Relaxed surfaces of CsTaW3Se2S6 (P63/mmc)

Miller indices refer to the conventional cell with roughly a = 6.5 Å, c = 18.1 Å. A slab's termination, or an adsorbate's site, needn't be the most stable one. Unless it was free, the lattice is the bulk crystal's, which may come from another functional.

A (11-23) slab (8 Cs, 48 S, 16 Se, 8 Ta and 24 W atoms), relaxed in r2SCAN+rVV10 with the first 39 atoms held:
104
Lattice="11.241 0 0 5.6205 20.3531 0 0 0 27.1741" pbc="T T F"
W 5.596 8.668 11.841
Ta 11.241 8.668 11.841
W 8.419 18.855 11.823
W 14.039 18.835 11.86
S 4.668 6.541 12.5
S 10.289 6.516 12.546
Se 9.368 16.597 12.465
S 14.957 16.705 12.523
Cs 5.621 3.192 12.554
S 13.145 10.032 12.584
Se 7.494 10.14 12.643
S 6.573 20.222 12.561
S 12.193 20.196 12.607
W 2.822 7.902 13.248
W 8.443 7.882 13.285
Ta 5.621 18.069 13.266
W 11.265 18.069 13.266
Se 1.874 5.645 13.889
S 7.525 5.752 13.948
S 12.193 15.941 13.925
S 10.289 9.244 14.032
S 4.668 9.269 13.986
Cs 11.241 12.593 13.979
S 6.573 15.916 13.971
S 14.957 19.433 14.009
Se 9.368 19.541 14.068
Ta 5.621 7.116 14.691
W 11.217 7.116 14.691
W 8.419 17.283 14.709
W 14.039 17.303 14.673
S 10.289 4.989 15.35
Se 14.988 15.045 15.314
Cs 11.241 1.64 15.403
S 4.668 4.964 15.396
S 7.525 8.48 15.434
S 9.337 15.153 15.373
S 12.193 18.67 15.411
Se 13.115 8.588 15.493
S 6.573 18.644 15.457
Se 3.966 0.837 7.444
S 9.321 1.016 7.408
S 10.352 11.185 7.445
S 4.663 11.414 7.516
Se 13.172 8.882 8.118
S 7.506 8.919 8.226
S 6.593 19.005 8.234
S 12.239 19.038 8.168
W 8.224 0.063 8.983
W 11.431 10.241 9.033
Ta 5.811 10.317 9.037
W 8.247 20.331 9.051
Cs 10.128 14.194 9.404
Cs 10.077 4.282 9.501
S 10.266 8.177 9.593
Se 15.025 18.219 9.578
S 6.618 1.521 9.743
S 4.659 8.171 9.651
S 9.385 18.273 9.654
S 0.991 1.437 9.765
S 7.479 11.751 9.892
Se 13.091 11.829 9.877
Cs 4.795 14.201 10.036
W 8.385 9.471 10.409
W 5.703 19.61 10.428
Ta 11.283 19.632 10.414
W 2.809 9.461 10.452
Se 7.494 7.202 11.034
S 3.741 0.63 11.117
S 13.131 7.319 11.089
S 10.255 10.835 11.091
S 6.58 17.467 11.091
S 12.19 17.473 11.107
Se 9.414 0.738 11.161
S 4.648 10.811 11.192
W 2.817 6.354 16.106
W 8.444 6.366 16.082
W 5.644 16.55 16.098
Ta 11.247 16.551 16.083
Se 7.486 4.009 16.798
Cs 5.425 11.09 16.797
S 1.931 4.116 16.858
S 4.653 7.729 16.919
S 10.287 7.759 16.881
S 6.628 14.348 16.862
S 12.161 14.296 16.936
S 9.375 17.968 16.873
Se 14.988 18.039 16.949
Cs 5.124 1.15 17.288
W 5.341 5.582 17.53
Ta 11.058 5.592 17.524
W 8.685 15.826 17.516
W 14.221 15.781 17.53
S 13.149 6.93 18.388
Se 7.477 6.987 18.448
S 12.166 17.112 18.418
S 6.627 17.215 18.356
W 3.188 5.012 18.59
W 8.852 4.962 18.621
W 10.818 15.231 18.595
Ta 5.336 15.266 18.619
S 14.583 14.617 19.609
S 5.063 4.36 19.657
S 10.721 4.375 19.693
Se 8.838 14.613 19.797
